Relaxed structures from a DFT study of MeCHO adsorbed on amorphous Si3N4 with 4.3 NH2 and 4.3 NH per nm²

They can include metastable forms and reference structures, such as a clean host or a free molecule. Learned potentials proposed many of the starting structures, and made any amorphous part.

A slab (C2H32N46OSi31), relaxed in r2SCAN+rVV10 with the first 39 atoms held:
112
Lattice="10.7284 0 0 0.5929 10.8538 0 0 0 30" pbc="T T F"
H 2.188 4.547 5
H 5.754 2.33 5.18
H 10.494 4.261 5.169
H 3.997 7.335 5.398
H 6.981 8.052 5.417
H 3.483 2.948 5.589
H 6.258 10.457 5.727
H 5.228 4.859 5.786
Si 1.007 4.577 5.898
H 1.956 8.568 6.009
H 10.335 1.802 6.179
N 3.734 6.919 6.282
Si 5.192 1.868 6.478
N 3.711 2.662 6.536
N 8.811 6.255 6.483
H 2.967 10.382 6.474
N 5.474 0.144 6.553
H 8.732 0.884 6.606
H 11.187 8.916 6.608
N 0.959 6.191 6.706
Si 7.428 7.49 6.714
N 8.138 0.096 6.828
Si 4.791 5.75 6.882
Si 2.231 7.385 6.867
N 10.335 8.554 7.019
N 1.193 3.546 7.276
Si 10.277 6.88 7.401
N 3.258 10.443 7.433
Si 10.619 2.415 7.501
N 6.178 6.616 7.522
Si 6.697 0.455 7.707
N 6.376 2.136 7.84
Si 2.889 3.427 7.774
Si 9.291 9.658 7.783
Si 8.696 4.95 7.914
N 7.897 8.588 7.904
N 9.094 3.269 7.985
N 3.942 4.813 8.137
N 2.371 7.853 8.543
Si 2.245 0.805 8.606
N 0.532 1.129 8.581
Si 3.46 9.269 8.645
Si 7.498 3.029 8.829
N 9.796 5.961 8.779
N 7.276 4.739 8.892
N 3.078 2.26 8.99
N 4.965 8.655 9.011
Si 6.636 8.918 9.042
Si 6.429 6.199 9.211
N 7.126 10.531 9.341
N 9.697 10.459 9.339
Si 3.916 5.104 9.817
N 3.367 10.584 9.834
Si 10.579 0.2 9.958
Si 1.944 7.076 10.091
N 7.041 7.586 10.085
N 2.284 5.345 10.244
N 5.018 6.284 10.234
N 7.79 2.453 10.445
Si 10.013 5.764 10.439
Si 8.444 10.32 10.513
Si 3.657 2.462 10.605
N 4.637 3.801 10.589
Si 4.675 7.932 10.61
N 11.088 7.066 10.73
N 10.501 4.128 10.807
N 1.03 9.679 10.796
N 3.028 7.923 11.147
N 4.738 1.27 11.217
Si 4.389 10.701 11.208
N 10.488 1.371 11.274
Si 9.425 2.776 11.258
Si 1.427 4.284 11.348
N 8.94 8.858 11.391
Si 6.458 1.767 11.524
H 5.111 4.012 11.463
N 8.721 6.038 11.523
Si 7.893 7.516 11.55
Si 10.629 8.572 11.462
N 5.274 9.284 11.544
N 2.227 2.748 11.559
N 7.398 0.392 11.893
Si 1.239 1.507 12.236
H 8.509 5.305 12.188
Si 2.215 9.142 12.165
N 2.355 0.043 12.397
H 5.596 9.09 12.486
H 7.857 10.667 12.71
N 6.188 2.878 12.801
N 9.002 3.228 12.889
N 1.347 4.922 12.972
H 0.919 5.842 13.014
N 6.98 7.615 13.024
N 0.731 8.678 12.967
H 6.964 3.399 13.184
H 6.316 6.875 13.216
H 9.793 3.68 13.336
H 2.255 5.002 13.417
H 8.714 2.45 13.472
H 5.441 2.7 13.453
O 3.25 9.045 13.585
H 0.745 8.052 13.758
C 3.275 10.419 13.817
H 5.434 10.751 13.786
N 0.937 1.953 13.86
H 7.542 7.767 13.851
H 0.988 2.951 14.028
C 3.968 0.093 14.41
H 0.164 1.537 14.357
H 2.45 10.735 14.462
H 3.879 1.169 14.57
H 4.718 10.462 15.375

A slab (C2H32N46OSi31), relaxed in r2SCAN+rVV10 with the first 39 atoms held:
112
Lattice="10.7284 0 0 0.5929 10.8538 0 0 0 30" pbc="T T F"
H 2.188 4.547 5
H 5.754 2.33 5.18
H 10.494 4.261 5.169
H 3.997 7.335 5.398
H 6.981 8.052 5.417
H 3.483 2.948 5.589
H 6.258 10.457 5.727
H 5.228 4.859 5.786
Si 1.007 4.577 5.898
H 1.956 8.568 6.009
H 10.335 1.802 6.179
N 3.734 6.919 6.282
Si 5.192 1.868 6.478
N 3.711 2.662 6.536
N 8.811 6.255 6.483
H 2.967 10.382 6.474
N 5.474 0.144 6.553
H 8.732 0.884 6.606
H 11.187 8.916 6.608
N 0.959 6.191 6.706
Si 7.428 7.49 6.714
N 8.138 0.096 6.828
Si 4.791 5.75 6.882
Si 2.231 7.385 6.867
N 10.335 8.554 7.019
N 1.193 3.546 7.276
Si 10.277 6.88 7.401
N 3.258 10.443 7.433
Si 10.619 2.415 7.501
N 6.178 6.616 7.522
Si 6.697 0.455 7.707
N 6.376 2.136 7.84
Si 2.889 3.427 7.774
Si 9.291 9.658 7.783
Si 8.696 4.95 7.914
N 7.897 8.588 7.904
N 9.094 3.269 7.985
N 3.942 4.813 8.137
N 2.371 7.853 8.543
Si 2.264 0.796 8.618
N 0.543 1.142 8.562
Si 3.485 9.261 8.63
Si 7.494 3.031 8.84
N 9.801 5.963 8.787
N 7.275 4.743 8.893
N 3.079 2.266 9.003
N 4.979 8.63 8.998
Si 6.636 8.919 9.037
Si 6.421 6.202 9.215
N 7.102 10.531 9.34
N 9.645 10.527 9.31
Si 3.92 5.093 9.821
N 3.422 10.558 9.81
Si 10.523 0.274 9.895
Si 1.969 7.069 10.101
N 7.019 7.596 10.109
N 5.004 6.286 10.228
N 2.297 5.346 10.274
Si 10.037 5.747 10.448
N 7.781 2.463 10.46
Si 8.426 10.333 10.503
Si 3.658 2.451 10.628
N 4.639 3.799 10.624
Si 4.711 7.942 10.617
N 0.963 9.687 10.605
N 10.527 4.111 10.816
N 0.387 7.052 10.759
N 3.035 7.997 11.14
N 4.738 1.263 11.234
N 10.478 1.363 11.268
Si 9.422 2.778 11.275
Si 4.375 10.704 11.266
Si 1.457 4.259 11.378
Si 10.638 8.576 11.412
N 8.965 8.858 11.354
Si 6.448 1.765 11.549
H 4.988 4.109 11.526
N 8.736 6.033 11.52
Si 7.917 7.513 11.549
N 2.228 2.705 11.594
N 5.245 9.274 11.603
Si 2.142 9.373 11.829
N 7.38 0.376 11.886
Si 1.263 1.403 12.225
H 8.568 5.309 12.213
N 2.936 10.839 12.317
H 5.832 9.137 12.421
H 7.893 10.684 12.731
N 6.218 2.745 12.936
N 8.987 3.243 12.888
N 0.858 8.815 12.869
N 1.542 4.99 12.958
H 1.073 5.886 13.019
N 7.035 7.663 13.031
H 6.731 3.604 13.06
H 6.324 6.954 13.206
H 5.267 2.855 13.251
H 8.399 2.597 13.402
H 9.821 3.408 13.441
O 4.923 5.487 13.366
H 0.967 8.137 13.608
H 1.205 4.376 13.694
N 0.768 1.835 13.832
H 7.63 7.741 13.847
H 3.557 7.616 13.932
H 10.679 1.321 14.141
C 4.013 5.55 14.168
H 1.503 1.675 14.511
H 3.595 4.625 14.608
C 3.488 6.844 14.699
H 2.469 6.744 15.067
H 4.123 7.142 15.542

A slab (C2H32N46OSi31), relaxed in r2SCAN+rVV10 with the first 39 atoms held:
112
Lattice="10.7284 0 0 0.5929 10.8538 0 0 0 30" pbc="T T F"
H 2.188 4.547 5
H 5.754 2.33 5.18
H 10.494 4.261 5.169
H 3.997 7.335 5.398
H 6.981 8.052 5.417
H 3.483 2.948 5.589
H 6.258 10.457 5.727
H 5.228 4.859 5.786
Si 1.007 4.577 5.898
H 1.956 8.568 6.009
H 10.335 1.802 6.179
N 3.734 6.919 6.282
Si 5.192 1.868 6.478
N 3.711 2.662 6.536
N 8.811 6.255 6.483
H 2.967 10.382 6.474
N 5.474 0.144 6.553
H 8.732 0.884 6.606
H 11.187 8.916 6.608
N 0.959 6.191 6.706
Si 7.428 7.49 6.714
N 8.138 0.096 6.828
Si 4.791 5.75 6.882
Si 2.231 7.385 6.867
N 10.335 8.554 7.019
N 1.193 3.546 7.276
Si 10.277 6.88 7.401
N 3.258 10.443 7.433
Si 10.619 2.415 7.501
N 6.178 6.616 7.522
Si 6.697 0.455 7.707
N 6.376 2.136 7.84
Si 2.889 3.427 7.774
Si 9.291 9.658 7.783
Si 8.696 4.95 7.914
N 7.897 8.588 7.904
N 9.094 3.269 7.985
N 3.942 4.813 8.137
N 2.371 7.853 8.543
Si 2.239 0.798 8.614
N 0.527 1.118 8.594
Si 3.468 9.266 8.632
Si 7.5 3.029 8.834
N 9.796 5.987 8.791
N 7.273 4.74 8.886
N 3.067 2.262 9
N 4.979 8.669 8.961
Si 6.632 8.936 9.012
Si 6.396 6.182 9.202
N 7.132 10.541 9.32
N 9.725 10.458 9.341
Si 3.892 5.097 9.82
N 3.357 10.552 9.819
Si 10.563 0.226 10.016
Si 1.965 7.097 10.124
N 6.914 7.606 10.107
N 4.984 6.277 10.214
N 2.28 5.366 10.297
N 7.812 2.461 10.449
Si 10.028 5.778 10.449
Si 8.435 10.328 10.48
Si 3.656 2.469 10.62
N 4.636 3.808 10.588
Si 4.776 7.952 10.571
N 10.508 4.148 10.802
N 11.114 7.083 10.819
N 3.09 8.018 11.076
N 0.882 9.698 11.083
N 4.769 1.285 11.191
N 8.858 8.827 11.239
Si 4.391 10.737 11.238
N 10.529 1.412 11.281
Si 9.457 2.79 11.267
Si 1.423 4.27 11.393
Si 6.479 1.772 11.524
H 5.106 4.026 11.462
N 8.68 6.035 11.471
Si 7.841 7.506 11.525
N 2.241 2.748 11.601
Si 10.487 8.505 11.585
N 5.263 9.307 11.568
N 7.419 0.386 11.877
Si 2.321 9.328 11.975
H 8.52 5.339 12.189
N 2.421 0.046 12.317
Si 1.313 1.417 12.27
H 5.774 9.166 12.433
H 7.873 10.655 12.69
N 6.225 2.882 12.805
N 9.078 3.214 12.917
N 1.246 4.866 13.019
N 7.008 7.637 13.04
H 0.801 5.771 13.123
H 7.035 3.341 13.203
O 10.382 8.302 13.238
H 9.839 3.761 13.312
H 6.355 6.902 13.284
H 2.219 7.533 13.434
H 8.896 2.42 13.521
H 5.497 2.679 13.473
N 1.984 8.518 13.468
H 2.058 4.806 13.618
H 7.664 7.754 13.805
N 0.859 1.567 13.92
C 0.719 8.738 14.101
H 0.445 2.428 14.241
H 0.599 9.818 14.255
H 1.594 1.281 14.553
H 0.727 6.93 15.259
C 0.588 8.004 15.416
H 10.325 8.161 15.843
H 1.341 8.357 16.12

A slab (H28N46Si31), relaxed in r2SCAN+rVV10 with the first 39 atoms held:
105
Lattice="10.7284 0 0 0.5929 10.8538 0 0 0 26" pbc="T T F"
H 2.188 4.547 5
H 5.754 2.33 5.18
H 10.494 4.261 5.169
H 3.997 7.335 5.398
H 6.981 8.052 5.417
H 3.483 2.948 5.589
H 6.258 10.457 5.727
H 5.228 4.859 5.786
Si 1.007 4.577 5.898
H 1.956 8.568 6.009
H 10.335 1.802 6.179
N 3.734 6.919 6.282
Si 5.192 1.868 6.478
N 3.711 2.662 6.536
N 8.811 6.255 6.483
H 2.967 10.382 6.474
N 5.474 0.144 6.553
H 8.732 0.884 6.606
H 11.187 8.916 6.608
N 0.959 6.191 6.706
Si 7.428 7.49 6.714
N 8.138 0.096 6.828
Si 4.791 5.75 6.882
Si 2.231 7.385 6.867
N 10.335 8.554 7.019
N 1.193 3.546 7.276
Si 10.277 6.88 7.401
N 3.258 10.443 7.433
Si 10.619 2.415 7.501
N 6.178 6.616 7.522
Si 6.697 0.455 7.707
N 6.376 2.136 7.84
Si 2.889 3.427 7.774
Si 9.291 9.658 7.783
Si 8.696 4.95 7.914
N 7.897 8.588 7.904
N 9.094 3.269 7.985
N 3.942 4.813 8.137
N 2.371 7.853 8.543
Si 2.262 0.795 8.617
N 0.54 1.137 8.561
Si 3.485 9.262 8.629
Si 7.499 3.027 8.84
N 9.797 5.968 8.783
N 7.276 4.74 8.897
N 3.078 2.261 8.997
N 4.979 8.625 8.998
Si 6.638 8.918 9.039
Si 6.423 6.199 9.214
N 7.103 10.531 9.344
N 9.648 10.522 9.317
Si 3.923 5.091 9.825
N 3.427 10.559 9.808
Si 10.532 0.269 9.905
Si 1.964 7.063 10.103
N 7.035 7.588 10.096
N 5.012 6.282 10.248
N 2.299 5.338 10.285
Si 10.029 5.745 10.439
N 7.795 2.451 10.458
Si 8.427 10.339 10.509
Si 3.657 2.449 10.622
N 4.644 3.788 10.594
Si 4.7 7.944 10.612
N 0.962 9.672 10.607
N 10.51 4.111 10.789
N 11.108 7.046 10.76
N 3.034 7.986 11.144
N 4.74 1.267 11.246
N 10.506 1.354 11.278
Si 9.449 2.755 11.273
Si 4.375 10.704 11.267
Si 1.428 4.239 11.368
Si 10.634 8.571 11.421
N 8.956 8.859 11.373
Si 6.455 1.771 11.543
H 5.112 4.003 11.471
N 8.737 6.032 11.523
Si 7.913 7.51 11.541
N 2.226 2.709 11.578
N 5.264 9.276 11.584
Si 2.14 9.359 11.835
N 7.39 0.386 11.901
H 8.508 5.298 12.182
Si 1.307 1.4 12.276
N 2.94 10.812 12.317
H 5.75 9.115 12.459
H 7.859 10.666 12.723
N 6.213 2.89 12.819
N 9.062 3.212 12.911
N 0.857 8.802 12.875
N 1.297 4.841 12.999
N 7.017 7.62 13.029
H 0.968 5.797 13.066
H 7.023 3.356 13.207
H 6.364 6.868 13.214
H 9.84 3.735 13.305
H 8.869 2.426 13.522
H 5.484 2.696 13.489
H 2.145 4.752 13.546
H 0.969 8.126 13.615
H 7.605 7.734 13.846
N 1.024 1.753 13.922
H 0.705 2.669 14.193
H 0.654 1.025 14.514
